Relaxed point defects in Sn3F8 (P21/c)

Each is one defect in a periodic cell, named by the atoms that it adds and removes. Nearby atoms may have rearranged, and its site needn't be the most stable one. Unless it was free, the lattice is the bulk crystal's, which may come from another functional.

One interstitial Zn atom (F64Sn24Zn, charge +2), loosely relaxed in r2SCAN+rVV10:
89
Lattice="0 -10.556 0 10.0887 -5.278 -0.0044 0.026 0 12.3912" pbc="T T T"
Sn 5.046 -10.529 0.018
Sn 5.108 -5.239 0.03
F 8.649 -14.833 0.482
F 4.2 -12.228 0.634
F 8.459 -9.574 0.564
F 3.491 -4.271 0.604
F 9.268 -12.206 0.677
F 3.504 -9.481 0.696
F 9.275 -7.094 0.68
F 4.248 -6.951 0.712
Zn 0.474 -8.265 1.385
F 0.791 -10.294 1.648
F 5.908 -10.457 1.816
F 5.912 -5.07 1.835
F 0.792 -5.042 1.799
Sn 7.583 -7.692 2.136
Sn 2.845 -7.626 2.138
Sn 2.635 -2.407 2.061
Sn 7.4 -12.753 2.182
F 9.286 -13.666 2.918
F 3.433 -5.868 3.023
F 8.405 -5.874 3.04
F 3.384 -11.129 3.064
F 8.333 -11.066 3.084
F 4.352 -8.462 3.139
F 4.276 -3.207 3.131
F 9.24 -8.473 3.182
Sn 4.98 -10.4 4.232
Sn 10.011 -10.263 4.153
Sn 5.047 -4.988 4.188
Sn 9.973 -15.755 4.257
F 1.854 -7.697 4.285
F 6.749 -12.94 4.376
F 6.764 -7.659 4.426
F 1.684 -2.394 4.379
F 8.364 -14.854 5.426
F 3.376 -9.597 5.517
F 3.338 -4.329 5.457
F 4.133 -12.191 5.576
F 9.154 -12.178 5.576
F 8.408 -9.571 5.562
F 4.148 -6.888 5.645
F 9.161 -6.864 5.619
Sn 7.579 -13.173 6.196
Sn 2.537 -7.896 6.155
Sn 7.552 -7.898 6.227
Sn 2.531 -2.645 6.156
F 0.924 -8.925 6.611
F 0.93 -3.644 6.719
F 5.976 -3.641 6.682
F 6.725 -11.495 6.848
F 5.961 -8.915 6.78
F 1.672 -6.226 6.799
F 1.71 -0.938 6.787
F 6.755 -6.195 6.879
F 3.381 -2.852 7.93
F 8.41 -13.415 7.966
F 3.302 -8.137 7.981
F 8.421 -8.071 7.996
Sn 0.086 -0.297 8.214
Sn 5.115 -10.792 8.282
Sn 0.09 -5.509 8.259
Sn 5.135 -5.518 8.311
F 0.863 -7.314 9.228
F 0.937 -2.049 9.192
F 5.879 -12.587 9.268
F 6.738 -9.965 9.338
F 1.647 -9.948 9.336
F 5.899 -7.32 9.275
F 1.748 -4.71 9.307
F 6.738 -4.647 9.36
Sn 2.507 -8.174 10.212
Sn 2.577 -2.914 10.224
Sn 7.524 -13.393 10.315
Sn 7.513 -8.185 10.334
F 9.242 -5.647 10.474
F 4.218 -10.67 10.628
F 9.327 -10.73 10.588
F 4.284 -5.482 10.651
F 0.935 -3.546 11.692
F 1.688 -1.053 11.749
F 6.66 -11.546 11.824
F 0.838 -8.959 11.792
F 5.906 -8.835 11.783
F 5.968 -3.552 11.781
F 1.554 -6.365 11.941
F 6.713 -6.278 11.876
Sn 10.086 -5.504 12.235
Sn 0.042 -5.171 12.372

One interstitial Zn atom (F64Sn24Zn), loosely relaxed in r2SCAN+rVV10:
89
Lattice="0 -10.556 0 10.0887 -5.278 -0.0044 0.026 0 12.3912" pbc="T T T"
F 8.176 -9.168 0.4
F 8.576 -14.706 0.54
F 3.449 -9.759 0.48
F 4.102 -6.801 0.638
F 3.412 -4.281 0.56
F 4.39 -12.346 0.657
F 9.248 -6.858 0.789
Zn 2.139 -6.01 1.394
F 5.859 -10.333 1.725
F 5.842 -4.891 1.734
F 0.861 -10.257 1.752
F 1.221 -4.342 1.949
Sn 7.549 -7.672 2.041
Sn 2.455 -2.438 1.966
Sn 8.142 -12.756 2.119
F 0.293 -6.735 2.12
Sn 2.645 -8.654 2.271
F 3.204 -10.576 3.12
F 9.213 -8.44 3.136
F 3.216 -5.856 3.054
F 4.041 -3.26 3.088
F 4.529 -8.45 3.24
F 8.279 -5.878 3.182
F 8.259 -10.913 3.265
F 9.246 -13.952 3.395
Sn 4.916 -5.044 4.02
Sn 10.078 -10.221 4.097
Sn 5.149 -10.321 4.192
F 6.822 -13.098 4.271
Sn 9.931 -5.253 4.277
F 1.703 -2.467 4.335
F 1.831 -8.056 4.373
F 6.759 -7.881 4.441
F 4.115 -12.212 5.486
F 3.365 -4.347 5.505
F 9.181 -12.244 5.57
F 8.482 -9.632 5.648
F 4.162 -6.911 5.616
F 3.586 -9.628 5.679
F 9.148 -6.959 5.678
F 8.445 -4.422 5.697
Sn 7.57 -13.221 6.109
Sn 2.544 -2.649 6.144
Sn 2.612 -7.967 6.211
Sn 7.549 -7.983 6.243
F 6.673 -11.556 6.742
F 1.717 -6.271 6.703
F 5.974 -3.68 6.659
F 0.935 -3.635 6.691
F 1.019 -8.966 6.813
F 5.955 -8.997 6.777
F 6.706 -6.274 6.831
F 1.712 -0.953 6.792
F 8.364 -13.371 7.941
F 3.376 -2.821 7.928
F 3.379 -8.055 8.037
F 8.38 -8.146 8.032
Sn 0.019 -5.551 8.106
Sn 5.091 -5.496 8.191
Sn 5.042 -10.889 8.264
Sn 0.138 -0.211 8.269
F 5.959 -12.637 9.18
F 5.816 -7.267 9.202
F 1.658 -4.733 9.185
F 6.776 -4.708 9.245
F 0.852 -2.039 9.202
F 6.584 -9.92 9.294
F 0.795 -7.273 9.317
F 1.701 -9.92 9.379
F 9.052 -10.445 10.102
Sn 7.584 -13.506 10.186
Sn 7.442 -8.144 10.277
Sn 2.467 -8.042 10.347
Sn 2.312 -3.037 10.341
F 4.277 -10.986 10.564
F 9.266 -5.476 10.582
F 4.255 -5.431 10.562
F 5.728 -8.891 11.637
F 0.648 -3.688 11.588
F 5.934 -3.561 11.618
F 6.825 -11.507 11.697
F 0.896 -8.84 11.777
F 1.564 -1.067 11.812
F 1.744 -6.25 11.906
F 6.686 -6.281 11.858
Sn 9.562 -10.666 12.12
Sn 5.162 -10.675 12.303
Sn 5.11 -5.216 12.334
Sn 10.108 -15.822 12.351

One interstitial Zn atom (F64Sn24Zn, charge +1, atomic moments summing to 0.8 μB), loosely relaxed in r2SCAN+rVV10:
89
Lattice="0 -10.556 0 10.0887 -5.278 -0.0044 0.026 0 12.3912" pbc="T T T"
Sn 5.098 -10.535 0.036
Sn 0.025 -5.156 0.008
Sn 5.072 -5.241 0
F 8.779 -14.782 0.483
F 3.454 -4.25 0.524
F 8.436 -9.606 0.573
F 4.309 -12.239 0.72
F 9.328 -12.19 0.744
F 3.549 -9.493 0.683
F 4.222 -6.941 0.704
F 9.305 -7.173 1.015
Zn 0.39 -8.473 1.29
F 0.829 -10.394 1.597
F 5.94 -10.41 1.844
F 5.86 -5.023 1.805
F 0.804 -4.947 1.812
Sn 2.607 -2.329 2.033
Sn 7.564 -7.705 2.138
Sn 2.78 -7.643 2.116
Sn 7.433 -12.789 2.152
F 9.28 -13.751 2.95
F 3.385 -5.875 3
F 3.373 -11.093 3.073
F 8.356 -11.121 3.105
F 4.298 -8.461 3.142
F 8.25 -5.864 3.141
F 4.216 -3.213 3.122
F 9.14 -8.516 3.298
Sn 5.009 -4.981 4.134
Sn 4.984 -10.361 4.222
Sn 10.002 -10.274 4.188
Sn 9.935 -5.217 4.18
F 1.82 -7.691 4.285
F 6.753 -12.98 4.356
F 1.679 -2.421 4.362
F 6.704 -7.742 4.48
F 8.382 -14.87 5.443
F 4.148 -12.196 5.54
F 3.385 -9.576 5.521
F 3.333 -4.331 5.464
F 9.145 -12.198 5.581
F 8.423 -9.61 5.648
F 4.133 -6.874 5.612
F 9.142 -6.895 5.609
Sn 2.529 -7.877 6.147
Sn 2.539 -2.632 6.141
Sn 7.566 -13.197 6.184
Sn 7.556 -7.917 6.251
F 0.92 -8.899 6.609
F 5.958 -3.66 6.658
F 0.937 -3.617 6.737
F 6.725 -11.519 6.84
F 5.975 -8.93 6.845
F 1.655 -6.209 6.795
F 1.756 -0.919 6.753
F 6.749 -6.212 6.896
F 3.386 -2.825 7.916
F 8.404 -13.469 7.952
F 3.322 -8.078 7.957
F 8.423 -8.072 8.025
Sn 0.066 -0.235 8.167
Sn 5.142 -10.799 8.314
Sn 5.083 -5.552 8.285
Sn 0.087 -5.5 8.286
F 1.7 -9.927 9.236
F 0.862 -7.308 9.247
F 5.941 -12.564 9.254
F 5.91 -7.316 9.279
F 1.705 -4.662 9.317
F 6.651 -4.627 9.324
F 0.898 -1.949 9.297
F 6.771 -9.937 9.362
F 9.165 -5.145 10.191
Sn 7.579 -13.468 10.294
Sn 2.485 -8.202 10.258
Sn 7.53 -8.152 10.331
Sn 2.564 -2.834 10.279
F 4.294 -10.716 10.64
F 9.334 -10.731 10.617
F 4.276 -5.531 10.616
F 0.943 -9.012 11.732
F 5.963 -3.571 11.75
F 0.879 -3.503 11.69
F 5.941 -8.836 11.772
F 1.942 -1.104 11.774
F 6.717 -11.551 11.885
F 1.576 -6.314 11.932
F 6.706 -6.262 11.882
Sn 10.069 -5.719 12.062
